Relaxed structures: R-3m Th3N4(0001) on P42/mnm SnO2(100)

5 cells of Th3N4(0001) on 4 of SnO2(100), with [10-10] along [001]; the film is strained by −1.8% and −4.4% in the plane and +3.2% along its normal. The learned potential PET-MAD placed the film on the substrate, for up to three pairs of terminations. DFT then relaxed up to 6 Å on each side of the interface, with the rest of the substrate held and the rest of the film rigid, and the same atoms of each slab alone.

The interface (40 N, 64 O, 32 Sn and 30 Th atoms), relaxed in r2SCAN+rVV10:
166
Lattice="-6.4097 0 0 -3.2048 -9.5039 0 0 0 50.4" pbc="T T F"
O -6.411 -7.779 6.759
O -3.206 -7.779 6.759
O -6.411 -3.027 6.759
O -3.206 -3.027 6.759
Sn -8.013 -7.183 7.793
Sn -4.808 -7.183 7.793
Sn -4.808 -2.431 7.793
Sn -1.603 -2.431 7.793
O -6.41 -6.079 8.653
O -3.205 -6.079 8.653
O -6.41 -1.327 8.653
O -3.205 -1.327 8.653
O -8.013 -8.531 9.311
O -4.809 -8.531 9.311
O -4.809 -3.779 9.311
O -1.604 -3.779 9.311
Sn -6.411 -9.499 10.195
Sn -3.206 -9.499 10.195
Sn -6.411 -4.747 10.195
Sn -3.206 -4.747 10.195
O -8.013 -5.681 11.103
O -4.809 -5.681 11.103
O -4.809 -0.93 11.103
O -1.604 -0.93 11.103
O -6.41 -8.053 11.654
O -3.205 -8.053 11.654
O -6.41 -3.301 11.654
O -3.205 -3.301 11.654
Sn -8.012 -7.128 12.567
Sn -4.807 -7.128 12.567
Sn -4.807 -2.376 12.567
Sn -1.602 -2.376 12.567
O -6.41 -6.204 13.491
O -3.205 -6.204 13.491
O -6.41 -1.452 13.491
O -3.205 -1.452 13.491
O -8.012 -8.58 14.02
O -4.807 -8.58 14.02
O -4.807 -3.828 14.02
O -1.602 -3.828 14.02
Sn -6.41 -4.752 14.943
Sn -3.205 -4.752 14.943
Sn -3.205 0 14.943
Sn 0 0 14.943
O -8.012 -5.676 15.867
O -4.807 -5.676 15.867
O -4.807 -0.923 15.867
O -1.602 -0.923 15.867
O -6.41 -8.052 16.396
O -3.205 -8.052 16.396
O -6.41 -3.3 16.396
O -3.205 -3.3 16.396
Sn -8.012 -7.128 17.319
Sn -4.807 -7.128 17.319
Sn -4.807 -2.376 17.319
Sn -1.602 -2.376 17.319
O -6.41 -6.204 18.243
O -3.205 -6.204 18.243
O -6.41 -1.452 18.243
O -3.205 -1.452 18.243
O -8.012 -8.58 18.772
O -4.807 -8.58 18.772
O -4.807 -3.828 18.772
O -1.602 -3.828 18.772
Sn -6.41 -4.752 19.695
Sn -3.205 -4.752 19.695
Sn -3.205 0 19.695
Sn 0 0 19.695
O -8.013 -5.69 20.57
O -4.809 -5.679 20.586
O -4.799 -0.95 20.597
O -1.612 -0.942 20.615
O -6.406 -8.061 21.185
O -3.207 -8.088 21.199
O -6.42 -3.333 21.164
O -3.2 -3.331 21.182
Sn -8.024 -7.079 22.059
Sn -4.8 -7.069 22.078
Sn -4.795 -2.415 22.05
Sn -1.621 -2.388 22.083
O -6.384 -1.422 22.834
O -6.427 -6.151 22.939
O -3.2 -6.071 22.891
O -3.237 -1.4 23.019
O -8.006 -8.467 23.61
O -4.775 -8.479 23.586
O -1.585 -3.756 23.599
O -4.879 -3.722 23.648
Sn -6.392 -0.071 24.235
Sn -6.38 -9.436 24.513
Sn -6.459 -4.841 24.51
Sn -3.234 -4.671 24.508
O -4.75 -5.938 25.14
O -1.466 -1.04 25.17
O -8.13 -5.838 25.318
O -4.935 -0.712 25.517
N -3.178 -3.344 26.286
N -6.13 -8.584 26.466
N -6.358 -4.293 26.533
Th -5.284 -6.547 27.26
Th -5.12 -2.741 27.404
Th -2.067 -1.172 27.378
Th -8.301 -8.582 27.514
Th -1.991 -4.814 27.574
N -3.165 -6.773 27.701
N -6.406 -0.859 27.86
N -7.093 -6.632 29.149
N -3.871 -0.844 29.126
N -4.258 -4.392 29.156
N -1.114 -3.059 29.244
N -4.167 -8.501 29.622
Th -6.319 -0.89 30.43
Th -3.103 -6.669 30.452
Th -6.239 -8.51 30.594
Th -6.261 -4.699 30.56
Th -3.071 -2.822 30.618
N -8.416 -8.509 31.787
N -5.211 -6.608 31.787
N -2.006 -4.707 31.787
N -5.211 -2.806 31.787
N -2.006 -0.906 31.787
Th -4.105 -8.505 33.662
Th -7.31 -6.605 33.662
Th -4.105 -4.704 33.662
Th -7.31 -2.803 33.662
Th -4.105 -0.902 33.662
N -6.274 -8.507 34.3
N -3.069 -6.606 34.3
N -6.274 -4.705 34.3
N -3.069 -2.805 34.3
N -6.274 -0.904 34.3
N -4.115 -8.511 36.167
N -7.319 -6.61 36.167
N -4.115 -4.709 36.167
N -7.319 -2.808 36.167
N -4.115 -0.907 36.167
Th -6.284 -8.511 36.807
Th -3.079 -6.61 36.807
Th -6.284 -4.709 36.807
Th -3.079 -2.809 36.807
Th -6.284 -0.908 36.807
N -8.378 -8.508 38.682
N -5.173 -6.608 38.682
N -1.969 -4.707 38.682
N -5.173 -2.806 38.682
N -1.969 -0.905 38.682
Th -4.114 -8.512 39.925
Th -7.319 -6.611 39.925
Th -4.114 -4.711 39.925
Th -7.319 -2.81 39.925
Th -4.114 -0.909 39.925
N -6.251 -8.509 41.18
N -3.046 -6.608 41.18
N -6.251 -4.707 41.18
N -3.046 -2.807 41.18
N -6.251 -0.906 41.18
Th -8.3 -8.5 43.012
Th -5.095 -6.599 43.012
Th -1.89 -4.699 43.012
Th -5.095 -2.798 43.012
Th -1.89 -0.897 43.012
N -4.058 -8.503 43.685
N -7.263 -6.602 43.685
N -4.058 -4.702 43.685
N -7.263 -2.801 43.685
N -4.058 -0.9 43.685

The strained slab of R-3m Th3N4(0001) alone (40 N and 30 Th atoms), relaxed in r2SCAN+rVV10:
70
Lattice="-6.4097 0 0 -3.2048 -9.5039 0 0 0 30.24" pbc="T T F"
N -6.385 -8.45 6.689
N -3.18 -6.549 6.689
N -6.384 -4.648 6.689
N -3.18 -2.747 6.689
N -6.385 -0.846 6.689
Th -8.553 -8.45 7.313
Th -5.349 -6.549 7.313
Th -2.144 -4.648 7.313
Th -5.349 -2.747 7.313
Th -2.144 -0.847 7.313
N -4.188 -8.448 9.19
N -7.393 -6.547 9.189
N -4.188 -4.646 9.189
N -0.983 -2.745 9.189
N -4.188 -0.845 9.189
Th -6.338 -8.449 10.427
Th -3.134 -6.548 10.427
Th -6.338 -4.647 10.427
Th -3.134 -2.747 10.427
Th -6.338 -0.846 10.427
N -8.476 -8.448 11.677
N -5.271 -6.548 11.677
N -2.066 -4.647 11.677
N -5.271 -2.746 11.677
N -2.066 -0.845 11.677
Th -4.165 -8.445 13.551
Th -7.37 -6.544 13.551
Th -4.165 -4.644 13.551
Th -0.96 -2.743 13.551
Th -4.165 -0.842 13.551
N -6.334 -8.447 14.189
N -3.129 -6.546 14.189
N -6.334 -4.645 14.189
N -3.129 -2.744 14.189
N -6.334 -0.844 14.189
N -4.175 -8.45 16.056
N -7.379 -6.55 16.056
N -4.175 -4.649 16.056
N -0.97 -2.748 16.056
N -4.175 -0.847 16.056
Th -6.344 -8.451 16.696
Th -3.139 -6.55 16.696
Th -6.344 -4.649 16.696
Th -3.139 -2.748 16.696
Th -6.344 -0.848 16.696
N -8.438 -8.448 18.572
N -5.233 -6.547 18.572
N -2.029 -4.647 18.572
N -5.233 -2.746 18.572
N -2.029 -0.845 18.572
Th -4.174 -8.452 19.814
Th -7.379 -6.551 19.814
Th -4.174 -4.65 19.814
Th -0.969 -2.75 19.814
Th -4.174 -0.849 19.814
N -6.311 -8.449 21.069
N -3.106 -6.548 21.069
N -6.311 -4.647 21.069
N -3.106 -2.747 21.069
N -6.311 -0.846 21.069
Th -8.36 -8.44 22.902
Th -5.155 -6.539 22.902
Th -1.95 -4.638 22.902
Th -5.155 -2.738 22.902
Th -1.95 -0.837 22.902
N -4.118 -8.443 23.574
N -7.322 -6.542 23.574
N -4.118 -4.641 23.574
N -7.322 -2.74 23.574
N -4.118 -0.84 23.574
